Relaxed structures: amorphous Al68Si20Lu12 oxynitride with 37% N

A learned potential made each cell by melting and quenching, and DFT then relaxed it at 0 K.

A cell of the glass, with its volume free (Al28Lu5N21O36Si9), relaxed in r2SCAN+rVV10:
99
Lattice="10.3209 0 0 0 10.3209 0 0 0 10.3209" pbc="T T T"
Si 10.268 2.35 0.108
N 6.69 4.705 0.213
Si 2.054 4.842 0.203
O 2.79 0.032 0.316
O 6.358 0.267 0.292
N 6.592 7.799 0.388
Al 4.546 0.52 0.503
O 1.301 6.26 0.553
O 4.601 2.285 0.68
Si 7.792 3.586 0.944
O 9.116 10.077 1.031
Lu 2.49 8.369 1.117
N 3.449 4.602 1.165
Al 7.665 6.352 1.18
O 4.401 7.23 1.468
Al 7.563 0.649 1.578
O 0.033 1.994 1.678
Si 3.844 3.113 1.853
O 8.834 4.534 1.941
O 8.99 7.325 1.92
Al 5.73 8.525 2.056
O 4.457 9.86 2.07
N 7.537 2.398 2.244
Al 4.689 5.605 2.312
Al 9.615 8.896 2.313
O 2.804 2.093 2.542
O 7.152 9.593 2.631
O 6.491 5.914 2.651
O 0.976 8.292 2.725
Al 9.705 3.148 2.821
O 4.961 3.714 2.876
O 0.927 4.26 3.061
Lu 10.124 6.112 3.385
Al 6.371 2.928 3.566
Al 1.742 2.866 3.781
O 5.722 8.138 3.841
O 3.948 6.056 3.856
O 9.289 9.738 3.869
Lu 3.711 0.469 4.112
Al 7.606 8.866 4.241
O 5.755 1.499 4.384
N 0.024 2.339 4.44
Al 6.928 5.955 4.409
Al 1.649 8.452 4.408
O 1.597 10.219 4.545
N 8.26 7.184 4.56
O 3.409 8.535 4.604
Al 10.31 0.549 4.747
Si 4.517 7.329 4.65
O 6.765 4.142 4.839
O 2.99 2.403 4.948
O 9.347 4.93 5.196
N 0.953 6.993 5.189
Al 10.292 3.635 5.8
Al 6.204 0.764 5.891
N 5.627 6.675 5.874
N 7.204 9.537 5.951
O 4.565 0.252 6.325
N 1.649 4.41 6.394
Lu 9.295 6.706 6.37
O 9.964 0.348 6.509
Al 3.098 3.162 6.492
Al 6.461 3.558 6.502
Si 1.702 6.115 6.453
N 3.246 6.72 6.853
Al 6.508 8.056 6.883
N 7.224 1.85 7.005
N 4.704 4.045 6.989
Al 8.292 0.161 7.124
Si 4.639 5.794 7.05
N 9.956 3.065 7.508
Al 0.5 1.475 7.584
O 7.653 7.056 7.737
N 2.231 2.121 7.794
O 7.399 4.376 7.788
Si 4.354 9.968 7.827
N 0.802 6.781 7.921
O 2.714 9.556 7.904
Al 2.395 7.779 8.133
Al 8.311 2.903 8.237
Al 1.334 3.793 8.249
N 5.5 8.807 8.306
O 5.34 6.016 8.632
N 8.466 9.741 8.762
O 4.35 0.852 8.938
Al 7.322 5.75 8.947
O 2.796 4.782 9.007
Al 2.411 0.772 9.091
N 0.443 0.924 9.412
Lu 4.798 3.909 9.456
O 3.279 7.641 9.6
Al 6.912 9.221 9.57
Al 0.074 6.826 9.662
Al 4.987 7.38 9.838
Si 9.765 9.888 9.807
O 8.798 6.145 9.897
N 8.594 2.658 10.042
N 0.935 3.66 10.083
O 0.412 8.572 10.066

A cell of the glass, with its volume free (Al30Lu5N21O37Si8), relaxed in r2SCAN+rVV10:
101
Lattice="10.4961 0 0 0 10.4961 0 0 0 10.4961" pbc="T T T"
O 7.021 0.438 0.025
N 3.793 0.686 0.004
Al 9.149 3.456 0.038
N 7.896 4.965 0.128
O 7.279 8.333 0.189
O 4.556 8.105 0.54
Al 2.287 3.854 0.73
N 3.525 5.161 1.111
O 9.153 9.894 1.069
Al 10.14 0.816 1.426
O 9.355 2.513 1.53
O 1.617 7.305 1.519
Al 6.108 8.042 1.48
Si 3.771 1.174 1.645
Al 6.69 0.545 1.777
N 2.853 2.513 1.912
O 5.332 1.614 1.986
O 1.147 4.536 2.057
Lu 10.039 7.651 2.062
Al 7.474 5.369 2.185
Al 2.33 5.89 2.319
Lu 4.779 3.8 2.372
N 6.056 6.484 2.406
O 9.084 5.873 2.684
N 6.307 9.484 2.708
O 0.647 0.707 2.834
O 3.464 10.488 2.852
O 7.971 0.946 2.952
Al 8.338 2.656 3.092
N 6.969 3.831 3.112
Lu 1.228 2.851 3.45
O 9.362 8.914 3.71
Al 7.876 9.822 3.794
Al 1.922 0.098 3.851
N 3.286 6.024 3.904
Al 4.862 9.769 3.855
Al 5.073 6.629 3.954
O 9.548 2.987 4.351
O 0.7 6.949 4.361
O 4.302 8.223 4.4
N 4.343 3.256 4.627
Lu 10.004 5.223 4.616
O 1.633 9.107 4.641
Al 2.577 7.543 4.804
Al 6.152 3.774 4.893
O 1.5 4.29 4.922
Al 10.485 8.432 4.965
N 2.07 1.316 5.209
Al 3.213 4.666 5.176
O 5.675 5.521 5.249
N 4.935 0.241 5.453
N 7.582 10.087 5.535
Al 3.855 1.779 5.641
O 8.328 5.908 5.645
N 7.075 2.389 5.767
Si 6.511 0.802 5.987
Al 8.9 2.558 6.04
O 9.808 8.618 6.539
Si 1.113 1.37 6.634
O 2.564 7.567 6.629
N 9.88 1.123 6.692
Al 8.838 10.061 6.818
O 9.36 4.033 7
Al 5.414 5.925 7.034
O 5.579 7.661 6.996
Al 5.202 9.322 7.026
O 1.332 2.924 7.149
N 3.593 5.129 7.094
Si 8.254 5.356 7.15
O 4.039 2.203 7.426
O 6.268 0.271 7.608
N 6.765 4.78 7.744
O 1.057 5.398 7.706
Si 2.389 6.277 7.68
Al 2.932 3.522 7.903
N 1.498 0.457 8.064
Al 2.13 9.22 8.162
Al 0.296 3.895 8.312
N 8.828 6.435 8.292
Al 9.711 8.021 8.328
O 3.947 9.452 8.303
O 0.942 7.959 8.388
Al 10.163 0.815 8.794
N 8.953 9.79 8.761
Lu 5.392 1.564 9.101
O 9.509 2.467 9.116
O 2.769 6.651 9.307
N 2.146 3.18 9.534
Si 6.517 4.765 9.457
O 5.484 5.997 9.543
Al 2.124 1.317 9.706
O 10.28 4.695 9.906
Si 9.191 5.998 9.876
O 5.867 3.37 10.007
O 2.126 9.146 10.067
Al 3.82 9.387 10.119
Al 1.318 7.571 10.192
Si 8.124 9.647 10.279
O 0.556 0.91 10.448
N 9.958 7.385 10.405
Al 4.123 6.401 10.482

A cell of the glass, with its volume free (Al29Lu5N22O36Si9), relaxed in r2SCAN+rVV10:
101
Lattice="10.5199 0 0 0 10.5199 0 0 0 10.5199" pbc="T T T"
N 6.626 8.551 0.119
Al 3.853 1.727 0.336
N 5.685 2.029 0.264
Al 8.005 3.618 0.364
O 5.264 5.194 0.356
Al 8.435 9.092 0.393
Al 4.827 9.241 0.425
Al 6.183 6.756 0.514
Si 2.715 6.995 0.53
O 4.286 7.555 0.669
O 8.955 4.998 0.927
N 1.639 8.311 0.948
O 7.741 0.2 0.982
Al 9.53 0.797 1.133
N 3.804 0.047 1.166
O 0.843 0.934 1.167
Al 1.175 2.7 1.271
N 2.646 5.451 1.32
Al 2.027 10.082 1.451
Al 10.421 7.928 1.624
O 2.877 2.532 1.678
O 7.315 3.348 1.928
O 9.478 9.411 1.949
Al 4.402 5.314 1.984
Al 5.929 2.285 2.081
Si 9.79 5.003 2.354
N 0.384 3.757 2.479
N 6.382 6.36 2.453
N 4.974 3.742 2.781
N 10.176 6.562 2.769
O 9.243 1.429 2.916
O 5.951 0.864 3.086
Al 6.677 4.551 3.091
O 5.244 8.905 3.111
Al 4.307 10.485 3.144
O 2.353 10.018 3.182
Al 3.431 2.999 3.369
Lu 1.801 5.939 3.426
O 3.96 6.525 3.39
Lu 7.856 10.352 3.423
Si 5.386 7.336 3.528
O 8.761 4.462 3.554
Al 9.872 2.864 3.715
O 3.771 1.46 4.197
O 2.427 4.009 4.37
O 1.324 7.992 4.534
O 8.323 8.634 4.532
Lu 8.433 6.493 4.563
Si 1.99 9.477 4.667
O 6.701 4.604 4.8
O 6.04 7.175 5.043
O 0.494 5.607 5.221
O 3.447 9.471 5.341
N 10.498 2.694 5.453
O 0.994 10.411 5.542
Al 1.28 4.153 5.76
Al 4.309 1.651 5.868
Al 0.556 7.191 5.934
N 8.055 0.41 5.973
Si 6.38 4.059 6.273
O 9.394 7.308 6.323
Al 8.677 8.975 6.29
Al 1.031 1.429 6.358
Al 8.959 2.012 6.471
O 5.208 0.334 6.616
N 4.951 3.221 6.573
Si 5.871 7.156 6.711
O 2.733 1.765 6.813
O 7.716 3.207 6.78
Si 6.746 10.484 6.936
N 6.674 5.6 7.133
O 1.661 7.626 7.21
N 6.845 8.656 7.165
N 2.215 4.611 7.28
N 4.355 7.275 7.371
Lu 3.361 9.328 7.447
Al 3.412 3.309 7.635
Al 2.831 6.296 7.706
O 9.787 9.395 7.656
N 10.3 1.637 7.862
Si 7.6 5.05 8.438
Si 10.409 0.078 8.56
O 7 0.243 8.616
N 9.264 4.766 8.735
O 1.491 10.119 8.692
Al 6.302 9.015 8.908
Al 10.048 3.084 9.133
Lu 0.732 8.097 9.203
O 4.634 9.548 9.183
O 6.904 3.808 9.334
N 3.573 3.222 9.519
N 2.277 6.423 9.491
O 7.353 6.229 9.649
Al 5.279 3.678 9.992
Al 9.098 6.053 10.044
O 9.713 10.241 10.006
Al 7.25 1.214 10.119
Al 2.337 4.612 10.059
O 0.932 3.49 10.195
N 8.903 2.185 10.348
N 9.574 7.653 10.508

A cell of the glass, with its volume free (Al30Lu6N22O37Si8), relaxed in r2SCAN+rVV10:
103
Lattice="10.6225 0 0 0 10.6225 0 0 0 10.6225" pbc="T T T"
O 2.939 1.663 0.01
O 4.875 9.989 0.011
Si 6.077 4.61 0.094
N 6.892 2.998 0.208
N 1.128 7.141 0.336
Al 3.122 10.59 0.292
Al 9.158 0.382 0.504
O 9.374 3.955 1.04
N 4.597 4.473 0.955
Al 7.714 7.246 1.015
O 10.269 9.625 0.992
N 6.589 5.88 1.117
Al 6.26 10.263 1.152
Si 8.121 3.018 1.435
Al 2.869 4.044 1.352
O 3.831 7.611 1.455
O 1.253 3.27 1.574
O 6.952 8.738 1.637
Al 4.862 6.175 1.825
N 2.205 10.243 1.923
N 8.735 1.476 1.968
Al 1.206 6.664 2.137
Lu 5.358 2.746 2.274
O 5.614 0.644 2.361
Al 10.528 3.999 2.352
Si 0.668 9.643 2.4
O 2.587 5.513 2.467
O 7.365 3.758 2.736
O 8.297 7.007 2.652
O 3.361 2.959 2.78
O 10.616 5.624 2.914
Al 7.278 5.532 3.044
N 0.909 8.151 3.182
Lu 2.087 1.416 3.377
Al 6.784 8.199 3.407
Lu 3.319 8.749 3.414
N 10.583 0.07 3.584
Si 9.386 1.361 3.57
N 5.742 6.561 3.555
O 10.28 2.824 3.683
O 5.392 9.169 3.799
Al 5.294 0.279 4.152
Al 2.794 5.028 4.2
Lu 9.699 7.168 4.246
O 5.663 2.076 4.326
O 3.518 0.185 4.372
O 8.015 8.797 4.545
N 4.502 4.526 4.696
O 8.077 5.633 4.693
N 3.244 6.824 4.891
N 8.5 1.38 5.033
O 1.614 4.162 5.034
Si 4.846 6.189 5.007
Al 0.313 3.131 5.362
Si 5.211 3.201 5.369
Al 0.492 10.318 5.438
Al 8.006 10.254 5.587
N 1.119 1.44 5.681
O 6.162 0.032 5.868
Al 7.275 5.503 6.194
Al 8.084 2.711 6.301
O 4.23 2.29 6.376
N 6.518 3.715 6.406
N 9.615 3.811 6.447
O 10.382 6.655 6.354
Al 2.546 7.371 6.479
N 1.498 8.957 6.503
N 9.596 9.898 6.536
N 5.603 6.247 6.618
Al 2.496 1.845 6.857
Al 5.003 0.744 6.993
Al 10.483 8.383 7.141
Si 9.844 5.298 7.246
O 3.884 8.32 7.388
O 3.344 0.388 7.491
O 8.313 6.045 7.547
Lu 10.13 1.249 7.707
Al 5.421 4.589 7.664
O 2.082 6.227 7.762
Al 2.658 9.488 7.908
O 8.145 1.99 7.978
O 1.373 2.391 8.063
O 3.793 4.263 8.061
Al 5.186 7.374 8.087
O 5.831 0.832 8.514
O 10.436 5.111 8.739
Al 8.248 7.457 8.79
N 6.621 8.257 8.752
Si 2.92 5.358 8.855
N 10.081 8.101 8.873
O 6.196 4.981 9.142
Al 7.135 1.725 9.423
O 3.932 6.635 9.426
Al 6.2 9.897 9.352
N 2.289 9.317 9.726
O 10.218 1.067 9.869
Al 10.449 6.442 9.855
Lu 1.178 2.613 10.121
O 2.229 4.632 10.151
Al 0.542 8.837 10.21
N 7.48 0.141 10.409
O 8.742 6.715 10.365
Al 2.926 7.687 10.549

A cell of the glass, with its volume free (Al28Lu5N21O36Si9), relaxed in r2SCAN+rVV10:
99
Lattice="10.5865 0 0 0 10.5865 0 0 0 10.5865" pbc="T T T"
Al 0.545 0.97 0
O 9.853 5.451 0.475
Si 1.12 8.215 0.567
O 1.599 9.807 0.64
N 4.01 6.091 0.709
Al 0.227 3.986 0.787
Al 4.691 4.298 0.941
Al 5.076 9.407 0.937
N 5.576 2.636 1.127
Al 5.699 6.666 1.053
O 6.452 10.44 1.238
Al 8.136 0.288 1.387
Al 2.419 5.589 1.483
N 6.475 5.191 1.602
O 8.214 2.061 1.674
O 0.77 1.211 1.758
Al 7.068 3.473 1.799
N 1.268 7.224 2.012
Al 2.323 0.223 2.095
Al 10.243 6.132 2.125
O 5.471 8.058 2.091
O 3.885 10.004 2.11
O 3.331 4.268 2.337
N 0.454 4.436 2.598
N 8.801 7.012 2.648
O 9.235 10.346 2.691
Lu 5.245 1.141 2.814
O 3.086 1.692 2.801
Al 7.596 5.706 3.009
Si 10.569 0.579 3.093
N 7.94 3.935 3.414
O 1.208 10.036 3.395
Al 8.466 2.206 3.502
Si 3.228 3.155 3.557
Al 4.6 8.524 3.625
Al 1.388 8.224 3.671
O 7.184 1.121 3.973
N 10.212 1.945 4.019
O 4.8 3.058 4.057
Si 0.453 3.506 4.09
Al 8.933 7.649 4.309
O 3 8.082 4.314
O 5.27 10 4.279
N 2.049 3.315 4.785
O 0.085 7.759 4.808
O 5.349 7.427 4.904
N 7.81 6.213 5.034
Al 6.761 10.399 5.022
Al 8.193 4.422 5.17
O 10.068 4.263 5.302
N 7.769 8.797 5.362
Si 6.78 7.372 5.681
Al 5.406 3.135 5.757
N 7.162 3.377 6.166
N 4.539 1.655 6.423
O 10 10.149 6.367
Al 2.895 2.589 6.491
O 4.141 4.141 6.527
Lu 3.792 7.779 6.545
N 6.964 0.398 6.875
Al 8.349 9.773 6.859
Lu 0.172 8.037 6.975
O 1.841 1.208 7.056
Al 0.178 0.812 7.309
Al 7.675 2.147 7.323
O 6.298 7.352 7.266
O 4.498 9.633 7.287
Si 5.266 0.496 7.358
Lu 0.036 4.025 7.368
O 2.032 8.697 7.357
N 9.49 2.084 7.803
O 2.035 3.554 8.037
Al 4.444 4.739 8.151
N 0.246 6.057 8.2
N 3.527 6.33 8.284
O 8.893 8.942 8.289
O 6.114 5.029 8.47
Si 6.679 6.493 8.657
Lu 2.848 10.284 8.698
O 8.228 6.408 8.868
O 0.458 10.449 8.934
O 4.962 0.824 8.981
Al 1.87 5.927 9.035
O 7.206 2.322 9.15
Al 8.871 1.928 9.583
Si 2.55 3.241 9.633
N 4.21 3.554 9.629
Al 9.717 6.509 9.65
Si 9.699 9.531 9.577
Al 5.543 2.249 9.895
Al 3.927 7.27 9.854
O 5.951 7.263 9.934
O 2.157 1.668 10.025
O 2.049 7.429 10.062
O 4.105 9.029 10.123
N 9.14 0.273 10.432
O 10.258 2.647 10.399
N 10.184 8.166 10.402
N 1.775 4.547 10.487

A cell of the glass, with its volume free (Al30Lu5N21O37Si8), relaxed in r2SCAN+rVV10:
101
Lattice="10.4328 0 0 0 10.4328 0 0 0 10.4328" pbc="T T T"
O 0.903 1.298 0.05
Si 3.158 3.466 0.063
Al 9.867 7.48 0.106
N 6.637 6.088 0.181
O 5.335 8.72 0.225
Al 6.885 7.896 0.463
O 7.497 3.425 0.631
O 4.318 4.408 0.912
N 9.064 0.543 1.023
Al 7.578 1.636 1.143
O 2.008 4.041 1.089
Al 0.261 4.426 1.159
N 9.431 5.9 1.174
Al 7.734 5.099 1.252
O 3.384 6.957 1.411
O 5.886 1.139 1.654
Al 0.138 1.434 1.652
N 0.024 8.314 1.8
O 7.516 8.555 1.949
O 10.167 3.058 2.151
Al 8.964 9.535 2.214
Al 2.904 5.066 2.326
Lu 5.657 3.179 2.437
Si 10.131 6.712 2.532
O 0.896 0.379 2.915
O 7.664 2.129 2.936
O 7.09 4.848 2.875
N 1.051 5.706 2.851
Al 4.108 7.447 2.948
Al 1.413 9.037 2.893
O 3.301 9.093 3.058
O 3.625 3.599 3.174
O 5.78 7.241 3.308
O 9.225 6.87 3.818
Al 6.929 8.588 3.847
N 3.369 6.095 3.946
N 8.397 9.831 3.956
Lu 9.019 3.358 4.137
Al 6.944 1.043 4.209
Al 6.796 5.87 4.34
Si 1.712 6.365 4.304
O 2.951 1.081 4.432
O 5.503 2.172 4.379
Al 3.968 10.049 4.444
N 1.278 8.002 4.468
Al 1.172 1.077 4.589
Al 3.822 2.592 4.578
N 5.781 9.923 4.736
O 0.656 2.721 4.814
O 7.244 7.45 5.221
N 8.438 1.6 5.406
O 5.716 4.927 5.427
N 8.275 4.972 5.432
Al 4.003 5.168 5.415
Si 9.025 10.397 5.44
Al 8.856 6.704 5.549
O 1.332 5.549 5.671
N 0.335 10.264 5.689
Si 1.399 8.93 5.864
O 3.024 9.479 5.904
N 3.257 3.555 6.028
Al 1.408 3.775 5.968
Al 6.163 9.706 6.578
O 3.732 6.298 6.722
Al 7.096 4.537 6.759
O 9.493 7.508 6.929
N 7.997 10.012 6.959
Al 8.035 1.555 7.197
O 6.709 2.779 7.288
O 1.601 8.151 7.331
O 0.516 4.034 7.444
O 5.032 8.51 7.392
O 5.132 0.459 7.583
Al 3.608 9.921 7.587
O 6.338 6.211 7.686
Si 4.845 6.919 7.726
O 2.612 0.995 7.834
Lu 4.305 2.599 7.826
Al 8.946 8.757 8.018
Lu 1.943 5.772 8.086
N 8.268 4.6 8.415
Si 9.757 3.717 8.548
N 9.182 2.101 8.558
Si 1.281 8.703 8.877
N 10.346 9.623 8.925
O 2.902 4.067 9.005
Al 7.619 6.202 8.988
O 5.552 3.91 9.102
Al 7.188 3.132 9.208
N 4.048 6.598 9.181
N 8.291 7.862 9.548
N 2.808 9.357 9.453
Al 2.303 0.841 9.559
O 0.961 7.208 9.578
Al 9.774 0.749 9.69
O 6.959 1.391 9.737
O 0.101 4.185 9.873
Al 5.1 5.322 10.031
Lu 5.225 0.411 10.282
N 3.622 1.881 10.262
Al 3.77 7.918 10.381
